Relaxed surfaces of La3SnO6 (R-3)

Miller indices refer to the conventional cell with roughly a = 10.3 Å, c = 11.5 Å. A slab's termination, or an adsorbate's site, needn't be the most stable one. Unless it was free, the lattice is the bulk crystal's, which may come from another functional.

A (21-31) slab with CO added as an adsorbate (1 C, 36 La, 73 O and 12 Sn atoms), relaxed in r2SCAN with the first 79 atoms held:
122
Lattice="14.1282 0 0 -1.3327 15.3355 0 0 0 25.3414" pbc="T T F"
Sn 12.511 15.157 6.707
O -0.825 13.332 7.348
O 2.773 14.218 7.326
O 6.544 13.197 7.441
O 10.624 14.682 7.413
O 9.959 10.911 7.504
O 2.939 11.01 7.56
O 12.211 4.891 7.747
O 9.391 6.626 7.719
O 5.185 4.928 7.773
Sn 10.144 4.652 7.905
La -0.144 6.397 7.939
La 6.914 6.424 7.933
O 2.333 6.664 7.85
O 12.732 8.434 7.907
O 5.683 8.506 7.888
Sn 3.149 4.695 8.032
La 10.372 8.701 8.074
La 3.308 8.798 8.089
La 7.745 11.515 8.076
La 0.815 11.699 8.072
La 4.381 12.914 8.165
La 2.869 0.321 8.32
La 9.862 0.223 8.363
La 11.271 12.626 8.382
O 0.4 0.755 8.524
La 6.332 2.764 8.677
La 13.238 2.819 8.673
O 7.679 0.896 8.78
O 11.078 2.099 8.925
O 4.15 2.101 8.952
O 7.68 4.572 9.132
O 0.523 4.534 9.168
O 8.203 9.352 9.301
O 1.121 9.476 9.268
O 12.869 11.076 9.409
O 5.801 11.073 9.476
O 8.87 13.125 9.573
O 1.595 13.102 9.685
Sn 6.176 9.071 9.804
Sn 13.24 9.071 9.804
O -0.455 7.049 10.193
O 6.609 7.049 10.193
O 4.177 8.66 10.318
O 11.241 8.66 10.318
O 4.546 13.664 10.548
O 11.61 13.664 10.548
O 2.608 0.492 10.724
O 9.672 0.492 10.724
O 3.391 4.792 10.66
O 10.455 4.792 10.66
La 0.301 0.082 11.041
La 7.365 0.082 11.041
O 6.146 2.244 11.066
O 13.21 2.244 11.066
La 1.105 5.322 11.239
La 8.169 5.322 11.239
La 3.663 2.522 11.266
La 10.727 2.522 11.266
Sn 2.199 13.606 11.421
Sn 9.263 13.606 11.421
La 4.627 6.555 11.602
La 11.691 6.555 11.602
La 2.068 9.355 11.576
La 9.132 9.355 11.576
O -0.414 9.633 11.775
O 6.65 9.633 11.775
La 5.431 11.795 11.8
La 12.495 11.795 11.8
O 3.123 11.385 12.117
O 10.187 11.385 12.117
O 2.341 7.085 12.182
O 9.405 7.085 12.182
O -0.147 13.549 12.293
O 6.917 13.549 12.293
O 1.554 3.217 12.523
O 8.618 3.217 12.523
O 6.186 4.828 12.649
O 13.25 4.828 12.649
Sn 6.573 2.779 13.049
Sn 13.672 2.816 13.014
O 2.896 14.156 13.091
O 9.67 14.079 13.271
O 6.974 0.789 13.449
O 14.057 0.806 13.358
O 11.653 2.521 13.533
O 4.579 2.405 13.578
O 5.2 7.348 13.674
O 12.178 7.306 13.707
O 1.553 9.849 13.903
O 8.774 9.773 13.912
O 12.185 11.002 14.075
La -0.606 9.117 14.164
La 6.609 9.054 14.169
O 5.311 11.123 14.328
La 2.885 11.588 14.525
La 9.975 11.635 14.473
La 7.233 14.594 14.463
La 2.416 3.105 14.748
La 0.011 14.372 14.674
La 4.847 0.091 14.846
La 12.101 0.379 14.76
La 9.463 3.177 14.752
Sn 2.583 7.195 14.821
O 0.032 3.379 14.936
O 7.108 3.44 14.933
La 5.875 5.477 14.899
La 12.942 5.454 14.911
Sn 9.713 7.221 14.928
O 3.397 5.241 15.01
O 10.461 5.25 15.109
O 0.545 6.957 15.069
O 7.645 6.99 15.088
O 2.738 0.908 15.29
O 9.89 0.967 15.332
O 7.909 12.525 15.417
O 1.874 13.291 15.493
O 5.237 13.863 15.539
O 12.051 14.117 15.483
Sn 6.038 12.038 16.15
C 2.581 11.674 17.474
O 2.343 12.119 18.484

A (21-31) slab with CO added as an adsorbate (1 C, 36 La, 73 O and 12 Sn atoms), relaxed in r2SCAN with the first 79 atoms held:
122
Lattice="14.1282 0 0 -1.3327 15.3355 0 0 0 25.3414" pbc="T T F"
Sn 12.511 15.157 6.707
O -0.825 13.332 7.348
O 2.773 14.218 7.326
O 6.544 13.197 7.441
O 10.624 14.682 7.413
O 9.959 10.911 7.504
O 2.939 11.01 7.56
O 12.211 4.891 7.747
O 9.391 6.626 7.719
O 5.185 4.928 7.773
Sn 10.144 4.652 7.905
La -0.144 6.397 7.939
La 6.914 6.424 7.933
O 2.333 6.664 7.85
O 12.732 8.434 7.907
O 5.683 8.506 7.888
Sn 3.149 4.695 8.032
La 10.372 8.701 8.074
La 3.308 8.798 8.089
La 7.745 11.515 8.076
La 0.815 11.699 8.072
La 4.381 12.914 8.165
La 2.869 0.321 8.32
La 9.862 0.223 8.363
La 11.271 12.626 8.382
O 0.4 0.755 8.524
La 6.332 2.764 8.677
La 13.238 2.819 8.673
O 7.679 0.896 8.78
O 11.078 2.099 8.925
O 4.15 2.101 8.952
O 7.68 4.572 9.132
O 0.523 4.534 9.168
O 8.203 9.352 9.301
O 1.121 9.476 9.268
O 12.869 11.076 9.409
O 5.801 11.073 9.476
O 8.87 13.125 9.573
O 1.595 13.102 9.685
Sn 6.176 9.071 9.804
Sn 13.24 9.071 9.804
O -0.455 7.049 10.193
O 6.609 7.049 10.193
O 4.177 8.66 10.318
O 11.241 8.66 10.318
O 4.546 13.664 10.548
O 11.61 13.664 10.548
O 2.608 0.492 10.724
O 9.672 0.492 10.724
O 3.391 4.792 10.66
O 10.455 4.792 10.66
La 0.301 0.082 11.041
La 7.365 0.082 11.041
O 6.146 2.244 11.066
O 13.21 2.244 11.066
La 1.105 5.322 11.239
La 8.169 5.322 11.239
La 3.663 2.522 11.266
La 10.727 2.522 11.266
Sn 2.199 13.606 11.421
Sn 9.263 13.606 11.421
La 4.627 6.555 11.602
La 11.691 6.555 11.602
La 2.068 9.355 11.576
La 9.132 9.355 11.576
O -0.414 9.633 11.775
O 6.65 9.633 11.775
La 5.431 11.795 11.8
La 12.495 11.795 11.8
O 3.123 11.385 12.117
O 10.187 11.385 12.117
O 2.341 7.085 12.182
O 9.405 7.085 12.182
O -0.147 13.549 12.293
O 6.917 13.549 12.293
O 1.554 3.217 12.523
O 8.618 3.217 12.523
O 6.186 4.828 12.649
O 13.25 4.828 12.649
Sn 6.582 2.789 13.042
Sn 13.669 2.817 13.009
O 14.022 0.794 13.345
O 2.665 13.92 13.287
O 9.675 14.104 13.261
O 6.949 0.78 13.416
O 11.645 2.54 13.525
O 4.605 2.423 13.57
O 12.187 7.317 13.708
O 5.219 7.36 13.666
O 1.594 9.73 13.867
O 8.787 9.772 13.914
O 12.179 10.995 14.057
La -0.61 9.125 14.176
La 6.631 9.056 14.178
O 5.314 11.122 14.31
La 7.273 14.623 14.445
La 2.929 11.446 14.46
La 9.981 11.653 14.474
La -0.053 14.366 14.647
La 2.405 3.12 14.732
La 4.886 0.134 14.832
La 12.085 0.428 14.767
La 9.463 3.216 14.762
Sn 2.589 7.207 14.808
O 0.015 3.364 14.936
O 7.111 3.439 14.932
La 5.877 5.483 14.896
La 12.949 5.461 14.914
Sn 9.724 7.244 14.948
O 2.68 0.904 14.966
O 3.416 5.254 14.967
O 10.477 5.275 15.124
O 0.555 6.949 15.064
O 7.659 6.993 15.094
O 9.895 1.02 15.345
O 7.913 12.536 15.4
O 12.013 14.114 15.41
O 5.331 13.96 15.503
O 1.15 12.455 15.854
Sn 6.021 12.109 16.145
C 2.2 13.22 16.146
O 1.992 14.323 16.708

A (21-31) slab with CO added as an adsorbate (1 C, 36 La, 73 O and 12 Sn atoms), relaxed in r2SCAN with the first 79 atoms held:
122
Lattice="14.1282 0 0 -1.3327 15.3355 0 0 0 25.3414" pbc="T T F"
Sn 12.511 15.157 6.707
O -0.825 13.332 7.348
O 2.773 14.218 7.326
O 6.544 13.197 7.441
O 10.624 14.682 7.413
O 9.959 10.911 7.504
O 2.939 11.01 7.56
O 12.211 4.891 7.747
O 9.391 6.626 7.719
O 5.185 4.928 7.773
Sn 10.144 4.652 7.905
La -0.144 6.397 7.939
La 6.914 6.424 7.933
O 2.333 6.664 7.85
O 12.732 8.434 7.907
O 5.683 8.506 7.888
Sn 3.149 4.695 8.032
La 10.372 8.701 8.074
La 3.308 8.798 8.089
La 7.745 11.515 8.076
La 0.815 11.699 8.072
La 4.381 12.914 8.165
La 2.869 0.321 8.32
La 9.862 0.223 8.363
La 11.271 12.626 8.382
O 0.4 0.755 8.524
La 6.332 2.764 8.677
La 13.238 2.819 8.673
O 7.679 0.896 8.78
O 11.078 2.099 8.925
O 4.15 2.101 8.952
O 7.68 4.572 9.132
O 0.523 4.534 9.168
O 8.203 9.352 9.301
O 1.121 9.476 9.268
O 12.869 11.076 9.409
O 5.801 11.073 9.476
O 8.87 13.125 9.573
O 1.595 13.102 9.685
Sn 6.176 9.071 9.804
Sn 13.24 9.071 9.804
O -0.455 7.049 10.193
O 6.609 7.049 10.193
O 4.177 8.66 10.318
O 11.241 8.66 10.318
O 4.546 13.664 10.548
O 11.61 13.664 10.548
O 2.608 0.492 10.724
O 9.672 0.492 10.724
O 3.391 4.792 10.66
O 10.455 4.792 10.66
La 0.301 0.082 11.041
La 7.365 0.082 11.041
O 6.146 2.244 11.066
O 13.21 2.244 11.066
La 1.105 5.322 11.239
La 8.169 5.322 11.239
La 3.663 2.522 11.266
La 10.727 2.522 11.266
Sn 2.199 13.606 11.421
Sn 9.263 13.606 11.421
La 4.627 6.555 11.602
La 11.691 6.555 11.602
La 2.068 9.355 11.576
La 9.132 9.355 11.576
O -0.414 9.633 11.775
O 6.65 9.633 11.775
La 5.431 11.795 11.8
La 12.495 11.795 11.8
O 3.123 11.385 12.117
O 10.187 11.385 12.117
O 2.341 7.085 12.182
O 9.405 7.085 12.182
O -0.147 13.549 12.293
O 6.917 13.549 12.293
O 1.554 3.217 12.523
O 8.618 3.217 12.523
O 6.186 4.828 12.649
O 13.25 4.828 12.649
Sn 6.577 2.784 13.041
Sn 13.683 2.815 13.014
O 2.832 14.223 13.094
O 9.692 14.117 13.26
O 7.001 0.788 13.448
O 14.028 0.786 13.369
O 4.594 2.431 13.566
O 11.658 2.503 13.551
O 5.182 7.342 13.675
O 12.188 7.306 13.699
O 8.755 9.666 13.898
O 1.552 9.865 13.905
O 12.154 10.957 14.039
La 6.587 9.049 14.169
La -0.617 9.125 14.166
O 5.257 11.123 14.306
La 2.886 11.588 14.512
La 9.948 11.576 14.502
La 7.272 14.562 14.455
La 0.237 14.439 14.684
La 4.946 0.122 14.849
La 12.049 0.449 14.756
La 2.427 3.135 14.757
La 9.444 3.215 14.754
Sn 2.582 7.21 14.823
O 0.043 3.392 14.923
O 7.102 3.434 14.936
La 5.87 5.476 14.901
La 12.941 5.461 14.911
Sn 9.697 7.248 14.876
O 3.396 5.258 15.019
O 10.46 5.256 15.06
O 0.551 6.955 15.069
O 7.631 6.984 15.074
O 2.837 0.954 15.299
O 9.921 0.992 15.308
O 7.83 12.435 15.341
O 2.025 13.369 15.486
O 5.285 13.887 15.53
O 10.966 13.412 15.95
C 12.223 13.711 15.999
Sn 5.991 12.029 16.137
O 12.459 14.977 16.282

A (21-31) slab (36 La, 72 O and 12 Sn atoms), relaxed in r2SCAN with the first 42 atoms held:
120
Lattice="14.1282 0 0 -1.3327 15.3355 0 0 0 25.3414" pbc="T T F"
Sn 6.176 9.071 11.054
Sn 13.24 9.071 11.054
O -0.455 7.049 11.443
O 6.609 7.049 11.443
O 4.177 8.66 11.568
O 11.241 8.66 11.568
O 4.546 13.664 11.798
O 11.61 13.664 11.798
O 3.391 4.792 11.91
O 10.455 4.792 11.91
O 2.608 0.492 11.974
O 9.672 0.492 11.974
La 0.301 0.082 12.291
La 7.365 0.082 12.291
O 6.146 2.244 12.316
O 13.21 2.244 12.316
La 3.663 2.522 12.516
La 10.727 2.522 12.516
La 1.105 5.322 12.489
La 8.169 5.322 12.489
Sn 2.199 13.606 12.671
Sn 9.263 13.606 12.671
La 2.068 9.355 12.826
La 9.132 9.355 12.826
La 4.627 6.555 12.852
La 11.691 6.555 12.852
O -0.414 9.633 13.025
O 6.65 9.633 13.025
La 5.431 11.795 13.05
La 12.495 11.795 13.05
O 2.341 7.085 13.432
O 9.405 7.085 13.432
O 3.123 11.385 13.367
O 10.187 11.385 13.367
O -0.147 13.549 13.543
O 6.917 13.549 13.543
O 1.554 3.217 13.773
O 8.618 3.217 13.773
O 6.186 4.828 13.899
O 13.25 4.828 13.899
Sn 6.62 2.806 14.288
Sn 13.684 2.806 14.288
Sn 12.516 15.155 7.959
O -0.826 13.324 8.598
O 2.83 14.287 8.561
O 6.514 13.155 8.654
O 10.627 14.685 8.666
O 9.959 10.912 8.754
O 2.92 11.011 8.801
O 5.189 4.92 9.032
O 12.221 4.889 9.024
O 9.389 6.624 9.011
O 2.337 6.667 9.119
O 5.682 8.504 9.138
Sn 10.15 4.65 9.222
La -0.139 6.398 9.19
La 6.914 6.418 9.186
O 12.735 8.435 9.156
Sn 3.149 4.689 9.301
La 10.372 8.7 9.325
La 3.311 8.798 9.337
La 7.744 11.515 9.331
La 0.802 11.684 9.332
La 4.371 12.912 9.404
La 9.873 0.24 9.615
La 2.878 0.324 9.57
La 11.267 12.627 9.629
O 0.4 0.752 9.774
La 6.33 2.761 9.925
La 13.251 2.822 9.928
O 7.687 0.894 10.03
O 4.142 2.117 10.209
O 11.088 2.104 10.183
O 0.54 4.533 10.418
O 7.672 4.567 10.392
O 1.119 9.48 10.52
O 8.202 9.354 10.553
O 5.8 11.072 10.729
O 12.866 11.076 10.66
O 8.863 13.133 10.823
O 1.615 13.119 10.917
O 2.769 14.093 14.433
O 9.66 14.084 14.52
O -0.068 0.804 14.611
O 6.996 0.799 14.678
O 4.614 2.397 14.818
O 11.657 2.528 14.789
O 5.196 7.339 14.925
O 12.182 7.306 14.953
O 1.591 9.746 15.133
O 8.776 9.769 15.166
O 12.177 10.983 15.306
La -0.599 9.117 15.417
La 6.613 9.054 15.414
O 5.336 11.12 15.576
La 9.986 11.638 15.73
La 7.264 14.585 15.714
La 2.851 11.542 15.776
La 0.034 14.289 15.934
La 4.937 0.195 16.004
La 12.122 0.36 16.014
La 2.421 3.073 16.005
La 9.488 3.174 16.019
Sn 2.573 7.176 16.039
O 0.049 3.371 16.204
O 7.123 3.437 16.186
O 3.399 5.196 16.237
La 5.871 5.478 16.154
La 12.943 5.454 16.157
Sn 9.71 7.225 16.156
O 0.539 6.953 16.317
O 7.642 6.987 16.331
O 10.465 5.25 16.355
O 2.816 0.86 16.54
O 9.905 0.964 16.588
O 7.903 12.527 16.674
O 5.227 13.89 16.743
O 12.012 14.051 16.682
O 1.544 12.889 16.785
Sn 6.015 12.058 17.385

A (21-31) slab with CO added as an adsorbate (1 C, 36 La, 73 O and 12 Sn atoms), relaxed in r2SCAN with the first 39 atoms held:
122
Lattice="14.1282 0 0 -1.3327 15.3355 0 0 0 25.3414" pbc="T T F"
Sn 12.511 15.157 6.707
O -0.824 13.33 7.349
O 2.785 14.23 7.325
O 6.548 13.203 7.446
O 10.625 14.682 7.414
O 9.959 10.912 7.503
O 2.938 11.012 7.561
O 12.208 4.891 7.748
O 9.392 6.627 7.718
O 5.186 4.927 7.771
Sn 10.143 4.653 7.9
La -0.144 6.397 7.94
La 6.913 6.423 7.933
O 2.333 6.665 7.851
O 12.733 8.436 7.907
O 5.682 8.505 7.888
Sn 3.149 4.694 8.031
La 10.371 8.702 8.075
La 3.309 8.799 8.089
La 7.745 11.516 8.077
La 0.814 11.697 8.074
La 4.382 12.917 8.164
La 2.87 0.322 8.321
La 9.86 0.222 8.363
La 11.271 12.627 8.382
O 0.399 0.755 8.524
La 6.331 2.764 8.677
La 13.237 2.818 8.674
O 7.679 0.898 8.781
O 11.076 2.101 8.925
O 4.146 2.103 8.953
O 7.682 4.571 9.131
O 0.521 4.535 9.167
O 8.203 9.351 9.3
O 1.12 9.477 9.268
O 12.868 11.075 9.409
O 5.801 11.073 9.476
O 8.871 13.124 9.573
O 1.597 13.105 9.683
Sn 6.21 9.074 9.834
Sn 13.279 9.093 9.792
O -0.402 7.088 10.22
O 6.617 7.062 10.237
O 3.319 4.789 10.303
O 10.364 4.786 10.299
O 11.238 8.727 10.339
O 4.17 8.716 10.359
O 4.269 13.804 10.657
O 9.863 0.24 10.815
O 2.81 0.263 10.837
O 11.388 13.796 10.764
O 13.17 2.174 10.947
La 0.312 0.024 11.003
La 7.315 0.067 10.954
O 6.127 2.235 11.002
La 3.648 2.495 11.181
La 10.653 2.497 11.161
La 1.129 5.383 11.22
La 8.181 5.385 11.226
La 11.664 6.5 11.421
Sn 2.217 13.643 11.449
Sn 9.274 13.667 11.421
La 4.591 6.517 11.48
La 2.094 9.476 11.586
La 9.229 9.512 11.638
O -0.354 9.643 11.731
O 6.722 9.662 11.777
La 5.468 11.829 11.784
La 12.565 11.802 11.823
O 2.982 11.688 12.01
O 9.989 11.782 12.016
O 7.133 13.482 12.059
O 0.111 13.452 12.232
O 1.563 3.18 12.34
O 8.613 3.187 12.39
O 13.211 4.769 12.406
O 2.399 7.143 12.419
O 9.468 7.14 12.418
O 6.114 4.772 12.464
Sn 6.58 2.791 12.934
Sn 13.66 2.786 12.854
O -0.038 0.794 13.25
O 6.994 0.787 13.303
O 2.652 14.099 13.35
O 11.642 2.48 13.39
O 12.297 7.267 13.45
O 9.547 14.203 13.361
O 4.586 2.371 13.472
O 5.277 7.334 13.489
O 1.606 9.841 13.82
O 12.057 10.842 13.838
O 8.796 9.889 13.862
La -0.58 9.069 14.093
La 6.653 9.064 14.112
O 5.329 11.153 14.166
La 7.295 14.609 14.344
La 10.032 11.888 14.439
La 2.801 11.694 14.464
Sn 2.606 7.193 14.643
Sn 9.737 7.232 14.647
La 0.062 14.265 14.603
La 4.954 0.248 14.707
La 12.123 0.359 14.664
La 2.403 3.076 14.655
La 9.489 3.168 14.657
O 3.413 5.173 14.74
La 12.945 5.454 14.733
O 0.031 3.381 14.758
O 7.105 3.444 14.8
O 10.507 5.207 14.84
La 5.863 5.506 14.766
O 0.544 6.941 14.937
O 7.653 6.972 14.946
O 11.885 13.811 15.076
O 2.792 0.863 15.309
O 9.913 0.982 15.282
O 7.876 12.586 15.379
O 5.19 13.881 15.372
O 1.269 12.712 15.555
Sn 5.987 12.069 16.018
C 2.192 2.326 17.546
O 2.065 1.66 18.448

A (21-31) slab with CO added as an adsorbate (1 C, 36 La, 73 O and 12 Sn atoms), relaxed in r2SCAN with the first 39 atoms held:
122
Lattice="14.1282 0 0 -1.3327 15.3355 0 0 0 25.3414" pbc="T T F"
Sn 12.511 15.157 6.707
O -0.824 13.33 7.349
O 2.785 14.23 7.325
O 6.548 13.203 7.446
O 10.625 14.682 7.414
O 9.959 10.912 7.503
O 2.938 11.012 7.561
O 12.208 4.891 7.748
O 9.392 6.627 7.718
O 5.186 4.927 7.771
Sn 10.143 4.653 7.9
La -0.144 6.397 7.94
La 6.913 6.423 7.933
O 2.333 6.665 7.851
O 12.733 8.436 7.907
O 5.682 8.505 7.888
Sn 3.149 4.694 8.031
La 10.371 8.702 8.075
La 3.309 8.799 8.089
La 7.745 11.516 8.077
La 0.814 11.697 8.074
La 4.382 12.917 8.164
La 2.87 0.322 8.321
La 9.86 0.222 8.363
La 11.271 12.627 8.382
O 0.399 0.755 8.524
La 6.331 2.764 8.677
La 13.237 2.818 8.674
O 7.679 0.898 8.781
O 11.076 2.101 8.925
O 4.146 2.103 8.953
O 7.682 4.571 9.131
O 0.521 4.535 9.167
O 8.203 9.351 9.3
O 1.12 9.477 9.268
O 12.868 11.075 9.409
O 5.801 11.073 9.476
O 8.871 13.124 9.573
O 1.597 13.105 9.683
Sn 6.208 9.074 9.834
Sn 13.279 9.094 9.792
O -0.403 7.088 10.22
O 6.617 7.061 10.236
O 3.319 4.79 10.305
O 10.366 4.788 10.291
O 11.237 8.727 10.339
O 4.168 8.715 10.36
O 4.272 13.803 10.652
O 9.865 0.24 10.814
O 2.807 0.265 10.834
O 11.39 13.795 10.765
O 13.172 2.177 10.947
La 0.313 0.024 11.003
La 7.314 0.068 10.958
O 6.125 2.235 11.003
La 3.653 2.494 11.178
La 10.649 2.499 11.158
La 1.128 5.383 11.219
La 8.182 5.383 11.225
La 11.663 6.501 11.42
Sn 2.216 13.642 11.449
Sn 9.271 13.665 11.422
La 4.592 6.516 11.481
La 2.092 9.476 11.591
La 9.227 9.512 11.634
O -0.355 9.642 11.732
O 6.719 9.658 11.777
La 5.465 11.829 11.783
La 12.567 11.803 11.827
O 2.983 11.686 12.007
O 9.991 11.78 12.017
O 7.132 13.483 12.063
O 0.114 13.453 12.234
O 1.568 3.182 12.347
O 8.611 3.19 12.381
O 13.21 4.767 12.406
O 2.397 7.138 12.422
O 9.469 7.147 12.413
O 6.115 4.774 12.467
Sn 6.586 2.792 12.936
Sn 13.656 2.786 12.856
O -0.034 0.799 13.249
O 7 0.787 13.305
O 2.664 14.104 13.342
O 11.637 2.476 13.392
O 12.299 7.267 13.449
O 9.546 14.201 13.363
O 4.589 2.378 13.469
O 5.268 7.331 13.496
O 1.599 9.851 13.824
O 12.056 10.841 13.841
O 8.796 9.891 13.862
La -0.58 9.068 14.095
La 6.649 9.059 14.109
O 5.328 11.15 14.165
La 7.293 14.605 14.349
La 10.028 11.881 14.438
La 2.804 11.704 14.466
La 2.4 3.063 14.637
Sn 9.739 7.241 14.643
La 0.072 14.283 14.606
La 4.949 0.255 14.712
La 12.126 0.355 14.664
La 9.502 3.174 14.664
La 12.94 5.452 14.735
Sn 2.606 7.186 14.652
O 0.03 3.381 14.759
O 7.11 3.437 14.803
O 3.411 5.165 14.773
O 10.509 5.221 14.827
La 5.867 5.499 14.768
O 0.542 6.939 14.942
O 7.654 6.972 14.938
O 11.896 13.819 15.079
O 2.796 0.881 15.277
O 9.925 0.971 15.319
O 7.876 12.582 15.379
O 5.191 13.874 15.371
O 1.299 12.748 15.566
Sn 5.987 12.065 16.018
C 9.403 2.633 17.637
O 9.372 2.113 18.634

A (21-31) slab with CO added as an adsorbate (1 C, 36 La, 73 O and 12 Sn atoms), relaxed in r2SCAN with the first 39 atoms held:
122
Lattice="14.1282 0 0 -1.3327 15.3355 0 0 0 25.3414" pbc="T T F"
Sn 12.511 15.157 6.707
O -0.824 13.33 7.349
O 2.785 14.23 7.325
O 6.548 13.203 7.446
O 10.625 14.682 7.414
O 9.959 10.912 7.503
O 2.938 11.012 7.561
O 12.208 4.891 7.748
O 9.392 6.627 7.718
O 5.186 4.927 7.771
Sn 10.143 4.653 7.9
La -0.144 6.397 7.94
La 6.913 6.423 7.933
O 2.333 6.665 7.851
O 12.733 8.436 7.907
O 5.682 8.505 7.888
Sn 3.149 4.694 8.031
La 10.371 8.702 8.075
La 3.309 8.799 8.089
La 7.745 11.516 8.077
La 0.814 11.697 8.074
La 4.382 12.917 8.164
La 2.87 0.322 8.321
La 9.86 0.222 8.363
La 11.271 12.627 8.382
O 0.399 0.755 8.524
La 6.331 2.764 8.677
La 13.237 2.818 8.674
O 7.679 0.898 8.781
O 11.076 2.101 8.925
O 4.146 2.103 8.953
O 7.682 4.571 9.131
O 0.521 4.535 9.167
O 8.203 9.351 9.3
O 1.12 9.477 9.268
O 12.868 11.075 9.409
O 5.801 11.073 9.476
O 8.871 13.124 9.573
O 1.597 13.105 9.683
Sn 6.211 9.07 9.834
Sn 13.278 9.097 9.799
O -0.394 7.105 10.223
O 6.612 7.059 10.246
O 3.334 4.8 10.314
O 10.362 4.786 10.292
O 11.254 8.749 10.348
O 4.166 8.713 10.361
O 4.252 13.772 10.693
O 9.846 0.241 10.809
O 11.382 13.817 10.759
O 2.818 0.255 10.86
La 0.313 0.046 11.013
La 7.303 0.064 10.952
O 6.131 2.223 11.004
O 13.184 2.196 10.951
La 3.647 2.502 11.207
La 10.648 2.496 11.16
La 1.138 5.367 11.21
La 8.18 5.371 11.234
La 11.668 6.495 11.422
Sn 9.256 13.678 11.421
La 4.627 6.503 11.538
La 2.109 9.442 11.527
Sn 2.197 13.627 11.463
La 9.231 9.517 11.639
O -0.312 9.689 11.747
O 6.714 9.646 11.778
La 5.472 11.817 11.792
La 12.528 11.822 11.784
O 2.93 11.628 12.033
O 9.969 11.8 12.005
O 7.123 13.474 12.058
O 0.086 13.452 12.201
O 1.57 3.207 12.369
O 8.623 3.186 12.38
O 13.215 4.8 12.424
O 2.38 7.127 12.396
O 9.487 7.149 12.399
O 6.088 4.747 12.468
Sn 6.575 2.789 12.943
Sn 13.668 2.811 12.863
O -0.023 0.807 13.269
O 6.995 0.773 13.294
O 11.644 2.471 13.371
O 12.31 7.323 13.423
O 2.634 13.999 13.39
O 9.525 14.229 13.355
O 4.579 2.302 13.466
O 5.259 7.301 13.579
O 12.021 10.874 13.797
O 1.823 9.534 13.916
O 8.802 9.893 13.853
La 6.673 9.037 14.119
La -0.635 9.135 14.089
O 5.335 11.114 14.16
La 7.29 14.622 14.348
La 10.019 11.922 14.438
La 2.828 11.661 14.455
Sn 9.814 7.278 14.629
Sn 2.438 7.546 14.571
La 0.006 14.135 14.581
La 4.955 0.222 14.689
La 12.123 0.375 14.666
La 9.53 3.187 14.65
La 2.337 2.845 14.805
O -0.005 3.404 14.764
O 7.175 3.422 14.784
O 10.566 5.239 14.801
La 12.973 5.505 14.754
La 6 5.507 14.933
O 7.756 7.005 14.939
O 0.449 7.144 14.987
O 11.819 13.772 15.048
O 2.747 0.661 15.272
O 9.92 0.989 15.269
O 5.15 13.831 15.341
O 1.029 12.345 15.355
O 7.862 12.595 15.376
Sn 5.989 12.048 16.013
C 3.728 4.614 16.209
O 2.706 4.104 16.79
O 4.572 5.327 16.847

A (21-31) slab with CO added as an adsorbate (1 C, 36 La, 73 O and 12 Sn atoms), relaxed in r2SCAN with the first 39 atoms held:
122
Lattice="14.1282 0 0 -1.3327 15.3355 0 0 0 25.3414" pbc="T T F"
Sn 12.511 15.157 6.707
O -0.824 13.33 7.349
O 2.785 14.23 7.325
O 6.548 13.203 7.446
O 10.625 14.682 7.414
O 9.959 10.912 7.503
O 2.938 11.012 7.561
O 12.208 4.891 7.748
O 9.392 6.627 7.718
O 5.186 4.927 7.771
Sn 10.143 4.653 7.9
La -0.144 6.397 7.94
La 6.913 6.423 7.933
O 2.333 6.665 7.851
O 12.733 8.436 7.907
O 5.682 8.505 7.888
Sn 3.149 4.694 8.031
La 10.371 8.702 8.075
La 3.309 8.799 8.089
La 7.745 11.516 8.077
La 0.814 11.697 8.074
La 4.382 12.917 8.164
La 2.87 0.322 8.321
La 9.86 0.222 8.363
La 11.271 12.627 8.382
O 0.399 0.755 8.524
La 6.331 2.764 8.677
La 13.237 2.818 8.674
O 7.679 0.898 8.781
O 11.076 2.101 8.925
O 4.146 2.103 8.953
O 7.682 4.571 9.131
O 0.521 4.535 9.167
O 8.203 9.351 9.3
O 1.12 9.477 9.268
O 12.868 11.075 9.409
O 5.801 11.073 9.476
O 8.871 13.124 9.573
O 1.597 13.105 9.683
Sn 6.208 9.074 9.834
Sn 13.279 9.093 9.791
O -0.402 7.088 10.22
O 6.616 7.062 10.237
O 3.318 4.79 10.302
O 10.364 4.785 10.299
O 11.238 8.726 10.338
O 4.168 8.716 10.36
O 4.271 13.804 10.652
O 9.865 0.239 10.818
O 2.807 0.265 10.835
O 11.389 13.795 10.766
O 13.171 2.175 10.948
La 0.311 0.025 11.004
La 7.315 0.066 10.954
O 6.127 2.235 11
La 3.65 2.494 11.177
La 10.652 2.497 11.162
La 1.129 5.385 11.219
La 8.18 5.384 11.226
La 11.663 6.5 11.42
Sn 2.219 13.644 11.447
Sn 9.275 13.665 11.424
La 4.59 6.518 11.479
La 2.092 9.478 11.592
La 9.226 9.508 11.633
O -0.355 9.642 11.731
O 6.718 9.659 11.777
La 5.467 11.829 11.783
La 12.566 11.802 11.825
O 2.983 11.689 12.009
O 9.987 11.775 12.01
O 7.133 13.48 12.056
O 0.113 13.454 12.234
O 1.568 3.18 12.345
O 8.612 3.188 12.389
O 13.214 4.771 12.403
O 2.396 7.141 12.423
O 9.467 7.139 12.415
O 6.112 4.772 12.463
Sn 6.579 2.791 12.933
Sn 13.657 2.788 12.855
O -0.037 0.799 13.252
O 6.991 0.787 13.301
O 2.659 14.105 13.343
O 11.642 2.489 13.393
O 12.296 7.266 13.448
O 9.55 14.188 13.367
O 4.584 2.377 13.467
O 5.269 7.33 13.492
O 1.597 9.855 13.824
O 12.056 10.843 13.838
O 8.789 9.888 13.859
La -0.582 9.068 14.093
La 6.646 9.061 14.111
O 5.326 11.151 14.165
La 7.293 14.604 14.339
La 10.02 11.877 14.434
La 2.805 11.705 14.465
La 2.398 3.063 14.636
Sn 9.733 7.232 14.645
La 0.082 14.286 14.595
La 4.952 0.252 14.713
La 12.121 0.369 14.679
La 9.484 3.171 14.658
La 12.941 5.454 14.733
Sn 2.602 7.186 14.651
O 0.034 3.389 14.755
O 7.102 3.443 14.8
O 3.406 5.165 14.768
O 10.503 5.212 14.838
La 5.859 5.502 14.767
O 0.539 6.942 14.942
O 7.65 6.97 14.943
O 11.897 13.802 15.101
O 2.793 0.877 15.274
O 9.902 0.983 15.264
O 7.876 12.581 15.383
O 5.19 13.876 15.37
O 1.305 12.759 15.569
Sn 5.986 12.067 16.02
C 11.561 14.997 17.438
O 11.901 14.329 18.282
